Relaxed structures from a DFT study of these cases:
- an O vacancy with 2 La in place of 2 Hf beside it near the interface of amorphous HfO2 on amorphous InGaZnO4
- an O vacancy near the interface of amorphous HfO2 on amorphous InGaZnO4

They can include metastable forms and reference structures, such as a clean host or a free molecule. Learned potentials proposed many of the starting structures, and made any amorphous part.

A periodic cell (Ga20Hf38In20La2O159Zn20, charge -1, net moment 1 μB), relaxed in r2SCAN:
259
Lattice="11 0 0 0 11 0 0 0 26.3517" pbc="T T T"
O 7.825 1.078 0.071
O 6.021 8.427 0.106
In 1.721 9.341 0.218
O 5.174 0.106 0.459
O 4.352 5.744 0.476
Ga 0.846 4.398 0.724
O 3.414 8.295 0.713
In 9.473 2.23 0.89
O 10.351 5.632 0.935
Zn 5.25 2.042 1.004
O 0.22 8.002 1.124
Zn 7.001 7.559 1.575
O 7.59 9.801 1.558
O 7.178 5.474 1.722
In 4.837 9.601 1.826
In 9.696 9.655 1.836
O 0.757 10.333 1.828
In 1.872 1.086 1.901
O 0.781 2.911 2
O 1.838 5.431 1.968
Zn 7.275 0.628 2.08
O 3.666 2.175 2.169
O 6.656 2.454 2.337
Ga 8.976 5.553 2.3
In 3.629 6.647 2.26
O 8.815 7.514 2.265
Ga 0.643 6.811 2.472
O 9.287 0.855 2.585
O 9.22 3.689 2.669
Zn 2.906 3.801 2.808
O 5.383 7.787 2.761
O 3.203 10.48 2.825
Zn 6.193 4.225 2.876
O 1.962 7.863 3.166
O 4.498 4.875 3.389
O 5.833 10.906 3.375
Ga 1.606 9.663 3.553
Zn 4.222 0.98 3.704
O 10.462 5.973 3.654
In 0.11 3.894 3.81
Zn 8.142 2.492 3.873
O 10.376 9.361 3.895
O 1.249 0.682 4.062
O 2.014 4.041 4.529
O 7.734 6.035 4.462
In 9.161 7.686 4.468
In 10.216 0.442 4.558
In 5.851 7.258 4.708
Ga 6.861 10.445 4.795
O 3.726 6.851 4.857
O 7.344 8.725 4.936
O 6.736 3.329 5.001
O 8.184 0.759 5.157
O 10.184 2.641 5.163
O 3.758 1.793 5.371
In 3.732 4.812 5.421
O 2.104 9.491 5.411
Ga 7.305 4.861 5.825
Ga 3.054 8.043 6.041
In 2.052 0.684 6.063
Zn 5.432 2.212 6.098
O 5.701 5.689 6.23
O 6.008 0.169 6.263
O 9.991 7.588 6.384
O 0.009 10.811 6.436
O 4.804 8.57 6.582
Zn 0.464 8.871 6.644
Ga 10.63 3.052 6.911
Ga 7.769 1.008 7.049
O 0.162 4.782 7.121
O 8.421 4.881 7.28
O 1.87 7.434 7.294
O 3.366 4.369 7.394
Ga 9.839 6.083 7.372
Ga 4.94 10.21 7.42
O 1.017 1.956 7.596
Zn 5.713 7.102 7.59
O 6.503 2.255 7.716
O 3.217 10.827 7.682
O 9.216 2.178 7.774
Zn 1.82 5.563 7.829
O 8.559 10.587 7.905
In 10.45 0.414 8.41
O 7.293 7.372 8.583
O 0.741 9.62 8.74
In 7.787 3.529 8.918
O 4.497 6.555 8.937
Ga 4.297 4.581 9.021
O 5.839 10.503 8.959
Zn 2.097 2.299 9.122
O 10.372 6.557 9.088
In 7.632 9.279 9.223
Ga 2.506 10.105 9.246
Zn 5.498 1.433 9.486
O 3.942 2.761 9.634
O 6.109 4.642 9.602
Ga 10.994 8.206 9.702
O 2.505 5.348 9.769
O 3.729 9.004 10.045
Ga 3.276 7.142 10.216
O 2.202 0.579 10.275
O 9.336 3.851 10.329
O 7.054 2.221 10.432
In 6.371 6.587 10.418
O 9.479 8.941 10.395
O 10.166 0.858 10.466
Ga 9.725 5.602 10.572
O 1.505 7.774 10.688
O 1.146 2.869 10.783
O 6.545 8.693 11.037
In 8.138 0.55 11.102
Ga 1.674 4.549 11.219
O 5.042 0.632 11.303
Ga 4.992 9.778 11.257
O 8.275 6.345 11.365
Zn 0.714 0.181 11.502
O 4.508 6.579 11.576
In 3.414 1.895 11.654
O 0.198 5.549 11.655
In 10.262 2.632 11.886
Zn 6.845 3.146 12.137
O 3.101 3.994 12.279
In 8.61 8.269 12.259
Ga 1.341 8.168 12.497
O 1.552 9.933 12.671
O 8.26 10.287 12.727
O 8.298 2.008 12.802
Ga 4.305 5.268 12.815
O 4.477 9.391 12.973
O 10.992 0.998 13.193
O 5.903 4.349 13.192
O 10.562 8.117 13.187
O 2.19 6.873 13.45
O 2.913 1.228 13.542
O 0.344 3.548 13.508
O 7.462 7.61 13.833
Zn 5.907 8.645 13.923
La 0.116 5.802 14.025
Zn 10.976 10.065 14.001
Zn 3.24 10.336 14.126
Hf 7.947 0.359 14.402
Hf 1.309 2.017 14.469
O 4.056 5.559 14.646
O 1.937 8.957 15.101
O 5.683 2.413 15.233
O 6.611 10.232 15.249
O 9.493 10.433 15.266
Hf 5.472 4.385 15.386
Hf 2.96 7.204 15.391
Zn 8.176 7.123 15.477
O 4.755 8.099 15.482
O 0.932 0.265 15.724
O 8.532 1.773 15.663
O 2.746 2.706 15.897
O 1.547 5.726 15.905
O 9.815 6.135 15.941
O 6.949 5.543 16.036
O 0.14 2.644 16.078
O 4.154 10.734 16.082
La 8.826 3.954 16.287
Hf 10.125 0.971 16.597
Hf 4.451 1.605 16.569
Hf 5.638 9.286 16.82
Hf 1.187 9.568 16.926
O 7.443 8.169 16.968
O 5.054 4.157 17.328
O 2.319 7.795 17.339
O 10.654 8.193 17.268
Hf 1.643 3.325 17.548
Hf 0.443 6.334 17.49
O 10.783 4.357 17.686
O 5.023 7.515 18.009
O 10.445 10.529 17.995
O 5.769 1.479 18.078
O 9.32 2.036 18.24
Hf 6.611 6.162 18.192
O 8.077 4.581 18.255
Hf 8.937 8.782 18.293
O 2.342 10.313 18.311
O 3.348 2.318 18.366
O 1.98 5.16 18.618
O 7.91 10.481 18.627
O 5.078 9.936 18.733
O 0.932 1.941 18.76
Hf 3.493 8.516 19.11
Hf 5.104 3.255 19.209
O 7.995 7.201 19.25
Hf 9.737 3.877 19.386
O 10.485 6.099 19.408
Hf 9.566 0.554 19.66
Hf 2.49 0.852 19.733
O 5.67 5.297 19.72
Hf 6.22 0.295 19.834
O 1.578 7.828 19.812
O 9.873 8.805 20.113
O 6.758 2.533 20.198
O 4.481 1.318 20.436
Hf 1.309 5.802 20.439
O 0.377 0.181 20.667
O 8.615 4.838 20.726
O 2.887 9.966 20.689
O 9.584 2.287 20.789
O 0.384 4.048 20.793
O 4.197 7.63 20.766
O 4.049 3.857 20.855
O 8.056 0.221 20.985
Hf 9.19 6.777 21.002
Hf 0.697 9.152 21.153
O 2.191 1.993 21.441
O 5.916 9.982 21.541
Hf 4.598 5.735 21.646
Hf 7.433 3.564 21.761
O 0.097 7.025 21.847
Hf 0.303 2.261 21.895
O 7.774 7.874 21.897
O 2.486 5.955 22.049
O 6.453 5.25 22.317
Hf 4.102 9.252 22.323
Hf 4.042 2.365 22.365
Hf 7.828 9.823 22.442
O 10.012 9.552 22.634
O 2.015 8.709 22.68
O 3.951 0.25 22.882
O 6.076 2.441 22.91
O 8.91 5.783 22.999
O 5.031 7.439 23.178
O 8.623 2.965 23.288
O 4.1 4.323 23.262
O 0.552 0.841 23.485
O 0.331 3.42 23.546
Hf 1.465 6.978 23.518
Hf 7.181 6.776 23.621
O 8.478 0.168 24.039
O 7.25 8.799 24.17
O 3.203 2.15 24.326
Hf 9.647 4.446 24.376
Hf 10.344 10.453 24.418
O 6.081 0.317 24.555
Hf 7.236 2.03 24.607
O 3.878 9.303 24.577
O 0.037 6.039 24.682
O 2.894 6.359 24.76
Hf 4.081 0.283 24.897
O 5.829 5.836 24.913
O 0.549 8.65 24.914
Hf 1.155 2.096 25.029
Hf 3.988 4.375 25.228
O 8.383 6.402 25.395
Hf 4.521 7.436 25.366
O 5.538 3.05 25.718
O 8.216 3.618 25.671
Hf 7.217 10.065 25.817
O 10.713 3.39 25.949
Hf 10.09 7.304 25.935
O 10.744 0.855 25.953
O 2.229 3.72 26.03
O 9.266 9.308 25.956
O 2.338 0.427 26.122
Zn 6.905 4.944 26.253

A periodic cell (Ga20Hf38In20La2O159Zn20, charge -1, net moment 1 μB), relaxed in r2SCAN:
259
Lattice="11 0 0 0 11 0 0 0 26.3517" pbc="T T T"
O 7.815 1.129 0.044
O 5.995 8.437 0.137
In 1.694 9.345 0.218
O 5.162 0.098 0.443
O 4.301 5.759 0.474
Ga 0.796 4.375 0.727
O 3.389 8.302 0.701
In 9.491 2.192 0.911
O 10.325 5.635 0.891
Zn 5.237 2.047 0.993
O 0.188 7.987 1.114
Zn 6.921 7.501 1.607
O 7.568 9.831 1.551
O 7.123 5.437 1.717
In 4.835 9.576 1.826
O 0.718 10.309 1.827
In 1.849 1.064 1.894
In 9.651 9.601 1.857
O 0.692 2.844 1.951
O 1.781 5.355 2.026
Zn 7.26 0.64 2.109
O 3.633 2.167 2.163
Ga 8.941 5.53 2.228
O 6.62 2.437 2.329
In 3.605 6.598 2.285
O 8.748 7.48 2.26
Ga 0.607 6.791 2.463
O 9.272 0.837 2.605
O 9.196 3.681 2.615
O 5.322 7.76 2.827
O 3.189 10.464 2.789
Zn 2.939 3.777 2.9
Zn 6.199 4.191 2.976
O 1.962 7.813 3.132
O 5.808 10.874 3.382
O 4.488 4.856 3.463
Ga 1.618 9.615 3.523
O 10.412 5.95 3.631
Zn 4.208 0.968 3.687
In 0.097 3.879 3.76
Zn 8.204 2.461 3.891
O 10.326 9.265 3.891
O 1.241 0.605 4.054
O 7.623 5.972 4.523
In 9.102 7.592 4.508
In 10.214 0.351 4.553
O 1.977 3.938 4.596
In 5.767 7.144 4.795
Ga 6.832 10.341 4.778
O 6.753 3.267 4.965
O 3.645 6.717 4.96
O 7.287 8.622 4.953
O 8.178 0.629 5.143
O 10.141 2.61 5.086
O 3.758 1.738 5.395
O 2.125 9.393 5.362
In 3.648 4.691 5.595
Ga 7.258 4.772 5.885
In 2.085 0.509 6.032
Zn 5.478 2.085 6.054
Ga 3.031 7.978 6.094
O 6 0.006 6.288
O 5.618 5.521 6.371
O 9.948 7.452 6.444
O 0.009 10.664 6.409
O 4.814 8.352 6.697
Zn 0.406 8.749 6.684
Ga 10.68 2.984 6.822
Ga 7.832 0.834 7.019
O 0.213 4.691 7.238
O 8.432 4.794 7.286
O 1.051 1.836 7.443
O 1.86 7.434 7.381
Ga 9.868 5.957 7.473
Ga 4.977 10.036 7.458
O 6.617 2.136 7.592
O 3.225 10.567 7.632
O 9.326 2.005 7.66
O 3.221 4.327 7.706
Zn 5.533 6.867 7.81
O 8.588 10.404 7.893
Zn 1.777 5.641 8.118
In 10.471 0.296 8.369
Zn 2.389 2.619 8.484
In 7.912 3.28 8.841
O 0.713 9.511 8.751
O 7.071 7.264 8.884
O 5.855 10.302 9.025
O 4.171 2.347 9.182
O 10.361 6.507 9.231
Ga 2.545 9.841 9.2
Ga 4.468 4.251 9.291
O 4.519 6.196 9.308
In 7.704 9.152 9.251
Zn 5.812 1.279 9.418
O 6.297 4.306 9.652
Ga 0.023 8.139 9.84
O 9.487 3.849 9.996
O 3.911 8.828 9.983
O 7.622 1.565 10.053
O 2.03 5.833 10.087
O 2.323 0.282 10.278
O 1.548 2.865 10.38
O 10.233 0.673 10.485
Ga 3.337 7.121 10.518
O 9.479 8.895 10.461
In 6.401 6.164 10.577
Ga 9.73 5.51 10.71
O 1.521 8.175 10.926
O 3.796 4.047 11.143
Ga 5.096 9.898 11.143
In 3.406 1.817 11.203
In 10.621 2.598 11.205
Zn 0.752 10.79 11.209
O 5.198 0.751 11.32
Ga 1.845 4.47 11.282
O 6.975 9.438 11.291
O 8.266 6.26 11.484
In 8.041 0.344 11.572
O 10.995 4.731 11.853
O 4.674 6.581 11.936
In 8.673 8.243 12.381
Ga 4.096 4.96 12.836
Ga 1.132 8.25 12.773
O 4.444 9.352 12.771
O 1.369 10.064 12.821
O 0.421 1.818 13.04
O 10.492 7.454 12.98
O 9.215 10.31 13.05
O 2.268 4.106 13.16
O 7.262 1.08 13.368
O 3.491 1.344 13.416
Zn 5.518 1.839 13.421
O 5.421 3.825 13.443
Zn 5.514 7.937 13.511
O 2.04 6.95 13.648
Zn 0.032 10.977 13.756
O 7.369 7.71 13.876
Zn 3.41 10.308 14.1
La 0.178 5.427 14.192
Hf 1.944 2.354 14.332
O 4.08 5.759 14.604
Hf 8.382 0.178 14.777
O 2.064 9.164 15.105
O 4.756 8.152 15.318
Hf 5.172 4.355 15.431
Zn 8.072 6.81 15.42
O 5.653 2.275 15.518
Hf 2.925 7.319 15.457
O 10.374 10.735 15.509
O 8.984 1.903 15.593
O 0.604 3.197 15.622
O 1.689 0.856 15.826
O 3.261 3.209 15.827
O 6.811 5.367 15.944
O 9.917 6.311 15.888
O 7.184 10.288 15.941
O 4.414 10.672 15.894
O 1.669 5.715 16.099
Hf 4.23 1.443 16.675
Hf 10.719 1.573 16.694
Hf 5.675 9.198 16.754
Hf 1.076 9.808 16.785
O 7.336 7.875 17.019
La 7.444 2.826 17.087
O 2.06 7.964 17.309
O 10.486 8.441 17.292
Hf 1.858 3.817 17.397
Hf 0.265 6.541 17.413
O 5.267 4.279 17.539
O 10.921 4.478 17.664
O 4.811 7.494 17.878
O 10.672 10.93 17.961
O 5.684 1.493 18.065
Hf 6.554 6.11 18.139
O 2.444 10.492 18.14
O 9.334 2.133 18.24
O 8.103 4.693 18.217
O 0.951 2.201 18.336
Hf 8.766 8.775 18.314
O 3.312 2.471 18.351
O 7.885 10.552 18.634
O 2.167 5.343 18.719
O 5.121 9.916 18.668
Hf 3.412 8.597 19.028
Hf 4.97 3.344 19.34
Hf 9.803 3.982 19.257
O 7.924 7.248 19.343
O 10.456 6.258 19.353
Hf 9.566 0.529 19.625
Hf 2.401 0.947 19.669
O 5.607 5.403 19.808
O 1.527 7.976 19.815
Hf 6.168 0.273 19.864
O 9.839 9.155 20.018
O 6.751 2.639 20.066
O 4.437 1.386 20.402
Hf 1.291 5.942 20.412
O 0.436 0.341 20.581
O 2.845 10.093 20.607
O 9.622 2.326 20.689
O 0.369 4.168 20.744
O 8.648 4.854 20.686
O 4.129 7.742 20.719
O 3.968 3.941 20.934
O 7.989 0.307 20.992
Hf 9.139 6.769 21.017
Hf 0.663 9.282 21.124
O 2.153 2.103 21.383
O 5.877 10.014 21.511
Hf 7.426 3.623 21.708
Hf 4.575 5.847 21.657
O 0.036 7.161 21.813
Hf 0.264 2.376 21.868
O 7.802 7.94 21.927
O 2.445 6.059 22.039
O 6.441 5.289 22.321
Hf 4.047 9.299 22.283
Hf 3.991 2.417 22.392
Hf 7.819 9.892 22.444
O 1.981 8.811 22.646
O 9.99 9.661 22.596
O 6.056 2.484 22.841
O 3.911 0.298 22.864
O 8.872 5.809 22.966
O 4.998 7.475 23.128
O 8.63 2.988 23.212
O 4.066 4.38 23.286
O 0.502 0.913 23.447
O 0.321 3.497 23.536
Hf 1.421 7.069 23.505
Hf 7.154 6.822 23.628
O 8.454 0.216 24.034
O 7.178 8.862 24.163
O 3.169 2.182 24.327
Hf 9.611 4.485 24.353
Hf 10.322 10.501 24.414
O 6.05 0.378 24.54
O 3.87 9.332 24.543
Hf 7.231 2.067 24.559
O 10.993 6.096 24.631
O 2.842 6.439 24.752
Hf 4.055 0.303 24.89
O 5.79 5.902 24.917
O 0.521 8.697 24.894
Hf 1.117 2.129 25.004
Hf 3.936 4.409 25.238
O 8.356 6.448 25.363
Hf 4.484 7.478 25.364
O 8.137 3.685 25.566
O 5.493 3.095 25.717
Hf 7.177 10.108 25.826
O 10.743 0.861 25.938
O 10.645 3.392 25.921
Hf 10.056 7.335 25.909
O 9.233 9.334 25.933
O 2.169 3.754 26.005
O 2.315 0.434 26.107
Zn 6.791 4.907 26.259

A periodic cell (Ga20Hf38In20La2O159Zn20, charge -2), relaxed in r2SCAN:
259
Lattice="11 0 0 0 11 0 0 0 26.3517" pbc="T T T"
O 7.791 1.103 0.063
O 5.978 8.439 0.125
In 1.699 9.347 0.199
O 5.147 0.104 0.45
O 4.276 5.759 0.5
Ga 0.81 4.384 0.734
O 3.378 8.3 0.736
In 9.45 2.225 0.899
O 10.331 5.634 0.932
Zn 5.244 2.042 1.003
O 0.212 8.001 1.108
Zn 6.969 7.542 1.579
O 7.565 9.817 1.561
O 7.139 5.461 1.733
In 4.831 9.59 1.827
In 9.673 9.654 1.838
O 0.739 10.327 1.815
In 1.854 1.083 1.894
O 0.733 2.883 1.982
O 1.801 5.392 2.005
Zn 7.267 0.637 2.101
O 3.645 2.173 2.156
O 8.798 7.513 2.233
O 6.647 2.449 2.319
Ga 8.941 5.553 2.3
In 3.607 6.631 2.32
Ga 0.617 6.803 2.451
O 9.287 0.845 2.579
O 9.209 3.693 2.647
O 5.366 7.781 2.783
O 3.195 10.477 2.801
Zn 2.933 3.789 2.855
Zn 6.203 4.202 2.954
O 1.937 7.842 3.161
O 4.493 4.856 3.439
O 5.821 10.894 3.379
Ga 1.605 9.648 3.534
O 10.439 5.973 3.641
Zn 4.218 0.975 3.682
In 0.123 3.91 3.789
Zn 8.195 2.488 3.891
O 10.365 9.346 3.88
O 1.258 0.658 4.046
O 7.719 6.032 4.437
In 9.166 7.669 4.482
In 10.234 0.426 4.565
O 2.018 4.015 4.557
In 5.848 7.239 4.736
O 3.716 6.825 4.849
Ga 6.874 10.425 4.78
O 6.746 3.348 4.933
O 7.351 8.707 4.912
O 8.196 0.737 5.125
O 10.199 2.643 5.117
O 3.779 1.79 5.353
O 2.149 9.467 5.371
In 3.697 4.807 5.511
Ga 7.323 4.852 5.817
In 2.097 0.622 6.034
Ga 3.081 8.03 6.039
Zn 5.462 2.177 6.062
O 6.03 0.118 6.259
O 5.713 5.669 6.254
O 10.024 7.542 6.378
O 0.053 10.75 6.413
O 4.856 8.466 6.603
Zn 0.493 8.814 6.672
Ga 10.693 3.058 6.875
Ga 7.837 0.971 7.035
O 0.246 4.783 7.112
O 8.476 4.856 7.214
O 1.923 7.435 7.304
Ga 9.894 6.04 7.398
Ga 5.019 10.123 7.413
O 1.107 1.945 7.473
O 3.39 4.488 7.527
O 9.308 2.095 7.648
O 6.585 2.257 7.593
O 3.286 10.707 7.613
Zn 5.72 7.009 7.683
O 8.595 10.494 7.818
Zn 1.822 5.613 8.014
In 10.472 0.361 8.364
O 7.327 7.38 8.627
O 0.835 9.573 8.71
Zn 2.277 2.286 8.903
In 7.863 3.406 8.895
O 5.877 10.371 8.978
O 10.502 6.624 9.08
Ga 4.402 4.502 9.182
O 4.661 6.479 9.194
Ga 2.603 10.007 9.194
In 7.734 9.307 9.251
O 4.135 2.609 9.353
Zn 5.743 1.356 9.454
O 6.256 4.535 9.651
O 9.61 4.016 9.754
Ga 0.088 8.247 9.761
O 2.5 5.495 9.932
O 7.566 1.619 10.007
O 3.825 8.945 10.066
O 2.39 0.523 10.166
O 10.411 0.848 10.338
In 6.529 6.527 10.439
Ga 3.383 7.139 10.428
O 9.539 8.972 10.377
Ga 9.795 5.644 10.52
O 1.519 2.872 10.666
O 1.538 7.813 10.833
O 6.743 8.828 11.121
Ga 5.13 9.853 11.188
O 5.168 0.691 11.255
Zn 0.873 0.236 11.359
In 3.511 1.902 11.41
In 10.478 2.81 11.38
Ga 1.94 4.498 11.439
O 8.384 6.368 11.409
O 3.81 4.035 11.602
O 0.127 5.086 11.669
In 8.35 1.256 11.854
O 4.827 6.674 11.873
In 8.713 8.383 12.279
Ga 1.225 8.207 12.636
O 1.483 9.991 12.674
Ga 4.611 5.098 12.843
O 4.473 9.416 12.855
O 9.151 10.414 12.928
O 0.592 1.42 13.061
O 10.524 7.683 13.1
O 1.79 3.933 13.318
O 7.045 0.877 13.446
O 2.113 6.898 13.529
O 3.557 1.391 13.556
O 5.796 3.914 13.601
Zn 5.631 8.121 13.571
Zn 5.518 1.927 13.684
Zn 0.023 10.627 13.768
O 7.482 7.933 13.905
La 0.159 5.547 14.017
Zn 3.385 10.313 14.159
Hf 1.83 2.256 14.376
O 4.054 5.626 14.572
Hf 8.283 10.987 14.755
O 2.043 9.052 15.074
Zn 8.047 6.991 15.438
Hf 2.913 7.209 15.389
O 4.75 8.068 15.37
O 9.009 1.682 15.485
O 10.25 10.404 15.504
Hf 5.143 4.311 15.601
O 5.8 2.374 15.667
O 0.47 2.993 15.74
O 1.477 0.613 15.877
O 3.224 3.07 15.917
O 9.713 5.993 15.871
O 6.76 5.466 16.005
O 1.565 5.654 15.989
O 7.093 10.197 16.004
O 4.369 10.668 15.97
La 8.552 3.849 16.259
Hf 10.634 1.248 16.674
Hf 4.427 1.45 16.774
Hf 5.615 9.162 16.831
Hf 1.045 9.61 16.764
O 7.325 7.869 17.073
O 10.48 8.196 17.23
O 2.108 7.827 17.293
Hf 1.75 3.57 17.418
Hf 0.289 6.351 17.44
O 10.748 4.331 17.641
O 5.072 4.41 17.619
O 4.834 7.473 17.992
O 10.44 10.655 17.996
O 5.744 1.52 18.215
O 9.275 2.109 18.157
O 8.002 4.613 18.246
Hf 6.481 6.116 18.204
O 2.275 10.319 18.216
Hf 8.807 8.73 18.321
O 0.909 1.967 18.359
O 3.301 2.375 18.389
O 1.942 5.242 18.624
O 5.006 9.942 18.701
O 7.827 10.427 18.727
Hf 3.351 8.549 19.069
Hf 5.044 3.301 19.337
Hf 9.688 3.909 19.338
O 7.895 7.197 19.343
O 10.418 6.113 19.371
Hf 9.444 0.584 19.562
Hf 2.369 0.861 19.672
O 1.497 7.865 19.827
Hf 6.14 0.271 19.895
O 5.646 5.358 19.904
O 9.817 8.8 20.095
O 6.698 2.584 20.279
Hf 1.234 5.839 20.436
O 4.391 1.328 20.457
O 0.309 0.254 20.569
O 2.782 10.024 20.646
O 9.55 2.302 20.709
O 0.345 4.049 20.741
O 8.581 4.848 20.724
O 4.096 7.699 20.765
O 3.932 3.896 20.901
O 7.985 0.263 21.016
Hf 9.108 6.79 21.005
Hf 0.609 9.207 21.127
O 2.096 2.01 21.382
O 5.848 9.98 21.56
Hf 4.535 5.799 21.684
Hf 7.373 3.649 21.803
O 0.022 7.034 21.844
Hf 0.216 2.272 21.872
O 2.411 5.992 22.048
O 7.747 7.9 21.954
Hf 4.012 9.258 22.312
Hf 3.957 2.377 22.37
O 6.377 5.288 22.407
Hf 7.778 9.859 22.458
O 9.969 9.596 22.61
O 1.935 8.749 22.654
O 3.879 0.257 22.88
O 5.998 2.481 22.933
O 8.822 5.759 23.016
O 4.957 7.47 23.184
O 8.592 2.947 23.263
O 4.021 4.35 23.288
O 0.497 0.855 23.462
O 0.281 3.434 23.529
Hf 1.394 7.014 23.513
Hf 7.128 6.806 23.666
O 8.437 0.178 24.049
O 7.181 8.835 24.188
O 3.14 2.151 24.317
Hf 9.606 4.444 24.365
Hf 10.303 10.464 24.418
O 6.035 0.334 24.544
Hf 7.188 2.045 24.592
O 3.794 9.319 24.591
O 10.966 6.06 24.664
O 2.82 6.4 24.768
Hf 4.036 0.294 24.893
O 0.5 8.665 24.904
Hf 1.105 2.105 25.011
O 5.761 5.873 24.952
Hf 3.938 4.396 25.245
O 8.319 6.451 25.423
Hf 4.449 7.456 25.397
O 8.153 3.649 25.63
O 5.485 3.07 25.723
Hf 7.172 10.089 25.83
O 10.709 0.856 25.938
O 10.662 3.392 25.944
Hf 10.043 7.313 25.947
O 2.175 3.728 26.014
O 9.229 9.322 25.958
O 2.298 0.443 26.116
Zn 6.842 4.941 26.27
